Relaxed structures: Zr2Ti3Ir

In Zr2Ti3Ir, every Zr atom was replaced by Sc, Nb, Hf or Ta. Each began in the structure of Zr2Ti3Ir, and the atoms and the lattice relaxed within its symmetry.

Zr2Ti3Ir (R-3m), relaxed in SCAN+rVV10 (VASP):
{"group": "R-3m", "cell": {"a": 5.559, "c": 12.118}, "sites": [["Ir", "3a", 0, 0, 0], ["Ti", "9d", 0, 0.5, 0.5], ["Zr", "6c", 0, 0, 0.3753]]}

Zr2Ti3Ir (R-3m), relaxed in HISS (our DFT code):
{"group": "R-3m", "cell": {"a": 5.569, "c": 12.231}, "sites": [["Ir", "3a", 0, 0, 0], ["Ti", "9d", 0, 0.5, 0.5], ["Zr", "6c", 0, 0, 0.3758]]}

Sc2Ti3Ir (R-3m), spin-polarized, relaxed in PBEsol (our DFT code):
{"group": "R-3m", "cell": {"a": 5.503, "c": 12.416}, "sites": [["Ir", "3a", 0, 0, 0], ["Sc", "6c", 0, 0, 0.3739], ["Ti", "9d", 0, 0.5, 0.5]]}

Sc2Ti3Ir (R-3m), spin-polarized, relaxed in SCAN+rVV10 (VASP):
{"group": "R-3m", "cell": {"a": 5.514, "c": 12.59}, "sites": [["Ir", "3a", 0, 0, 0], ["Sc", "6c", 0, 0, 0.3745], ["Ti", "9d", 0, 0.5, 0.5]]}

Sc2Ti3Ir (R-3m), spin-polarized, relaxed in HSE06 (our DFT code):
{"group": "R-3m", "cell": {"a": 5.533, "c": 12.741}, "sites": [["Ir", "3a", 0, 0, 0], ["Sc", "6c", 0, 0, 0.3756], ["Ti", "9d", 0, 0.5, 0.5]]}

Sc2Ti3Ir (R-3m), spin-polarized, relaxed in HISS (our DFT code):
{"group": "R-3m", "cell": {"a": 5.506, "c": 12.958}, "sites": [["Ir", "3a", 0, 0, 0], ["Sc", "6c", 0, 0, 0.3737], ["Ti", "9d", 0, 0.5, 0.5]]}

Nb2Ti3Ir (R-3m), relaxed in PBEsol (our DFT code):
{"group": "R-3m", "cell": {"a": 5.278, "c": 12.246}, "sites": [["Ir", "3a", 0, 0, 0], ["Nb", "6c", 0, 0, 0.3755], ["Ti", "9d", 0, 0.5, 0.5]]}

Nb2Ti3Ir (R-3m), relaxed in SCAN+rVV10 (VASP):
{"group": "R-3m", "cell": {"a": 5.303, "c": 12.217}, "sites": [["Ir", "3a", 0, 0, 0], ["Nb", "6c", 0, 0, 0.3756], ["Ti", "9d", 0, 0.5, 0.5]]}

Nb2Ti3Ir (R-3m), relaxed in HSE06 (our DFT code):
{"group": "R-3m", "cell": {"a": 5.35, "c": 12.176}, "sites": [["Ir", "3a", 0, 0, 0], ["Nb", "6c", 0, 0, 0.3776], ["Ti", "9d", 0, 0.5, 0.5]]}

Nb2Ti3Ir (R-3m), relaxed in HISS (our DFT code):
{"group": "R-3m", "cell": {"a": 5.349, "c": 12.13}, "sites": [["Ir", "3a", 0, 0, 0], ["Nb", "6c", 0, 0, 0.3779], ["Ti", "9d", 0, 0.5, 0.5]]}

Hf2Ti3Ir (R-3m), relaxed in PBEsol (our DFT code):
{"group": "R-3m", "cell": {"a": 5.458, "c": 12.18}, "sites": [["Hf", "6c", 0, 0, 0.3751], ["Ir", "3a", 0, 0, 0], ["Ti", "9d", 0, 0.5, 0.5]]}

Hf2Ti3Ir (R-3m), relaxed in SCAN+rVV10 (VASP):
{"group": "R-3m", "cell": {"a": 5.48, "c": 12.114}, "sites": [["Hf", "6c", 0, 0, 0.3756], ["Ir", "3a", 0, 0, 0], ["Ti", "9d", 0, 0.5, 0.5]]}

Hf2Ti3Ir (R-3m), relaxed in HSE06 (our DFT code):
{"group": "R-3m", "cell": {"a": 5.514, "c": 12.327}, "sites": [["Hf", "6c", 0, 0, 0.376], ["Ir", "3a", 0, 0, 0], ["Ti", "9d", 0, 0.5, 0.5]]}

Hf2Ti3Ir (R-3m), relaxed in HISS (our DFT code):
{"group": "R-3m", "cell": {"a": 5.488, "c": 12.446}, "sites": [["Hf", "6c", 0, 0, 0.3761], ["Ir", "3a", 0, 0, 0], ["Ti", "9d", 0, 0.5, 0.5]]}

Ta2Ti3Ir (R-3m), relaxed in PBEsol (our DFT code):
{"group": "R-3m", "cell": {"a": 5.226, "c": 12.35}, "sites": [["Ir", "3a", 0, 0, 0], ["Ta", "6c", 0, 0, 0.3756], ["Ti", "9d", 0, 0.5, 0.5]]}

Ta2Ti3Ir (R-3m), relaxed in SCAN+rVV10 (VASP):
{"group": "R-3m", "cell": {"a": 5.249, "c": 12.263}, "sites": [["Ir", "3a", 0, 0, 0], ["Ta", "6c", 0, 0, 0.376], ["Ti", "9d", 0, 0.5, 0.5]]}

Ta2Ti3Ir (R-3m), relaxed in HSE06 (our DFT code):
{"group": "R-3m", "cell": {"a": 5.315, "c": 12.222}, "sites": [["Ir", "3a", 0, 0, 0], ["Ta", "6c", 0, 0, 0.3776], ["Ti", "9d", 0, 0.5, 0.5]]}

Ta2Ti3Ir (R-3m), relaxed in HISS (our DFT code):
{"group": "R-3m", "cell": {"a": 5.318, "c": 12.157}, "sites": [["Ir", "3a", 0, 0, 0], ["Ta", "6c", 0, 0, 0.3778], ["Ti", "9d", 0, 0.5, 0.5]]}

Nb2Ti3Ir (R-3m), held on the lattice of Zr2Ti3Ir, relaxed in r2SCAN (our DFT code):
{"group": "R-3m", "cell": {"a": 5.594, "c": 12.169}, "sites": [["Ir", "3a", 0, 0, 0], ["Nb", "6c", 0, 0, 0.3791], ["Ti", "9d", 0, 0.5, 0.5]]}

Nb2Ti3Ir (R-3m), held on the lattice of Zr2Ti3Ir, relaxed in PBEsol (our DFT code):
{"group": "R-3m", "cell": {"a": 5.518, "c": 12.121}, "sites": [["Ir", "3a", 0, 0, 0], ["Nb", "6c", 0, 0, 0.3778], ["Ti", "9d", 0, 0.5, 0.5]]}

Nb2Ti3Ir (R-3m), held on the lattice of Zr2Ti3Ir, relaxed in SCAN+rVV10 (VASP):
{"group": "R-3m", "cell": {"a": 5.559, "c": 12.118}, "sites": [["Ir", "3a", 0, 0, 0], ["Nb", "6c", 0, 0, 0.3787], ["Ti", "9d", 0, 0.5, 0.5]]}

Nb2Ti3Ir (R-3m), held on the lattice of Zr2Ti3Ir, relaxed in HSE06 (our DFT code):
{"group": "R-3m", "cell": {"a": 5.588, "c": 12.121}, "sites": [["Ir", "3a", 0, 0, 0], ["Nb", "6c", 0, 0, 0.3801], ["Ti", "9d", 0, 0.5, 0.5]]}

Nb2Ti3Ir (R-3m), held on the lattice of Zr2Ti3Ir, relaxed in HISS (our DFT code):
{"group": "R-3m", "cell": {"a": 5.569, "c": 12.23}, "sites": [["Ir", "3a", 0, 0, 0], ["Nb", "6c", 0, 0, 0.3802], ["Ti", "9d", 0, 0.5, 0.5]]}
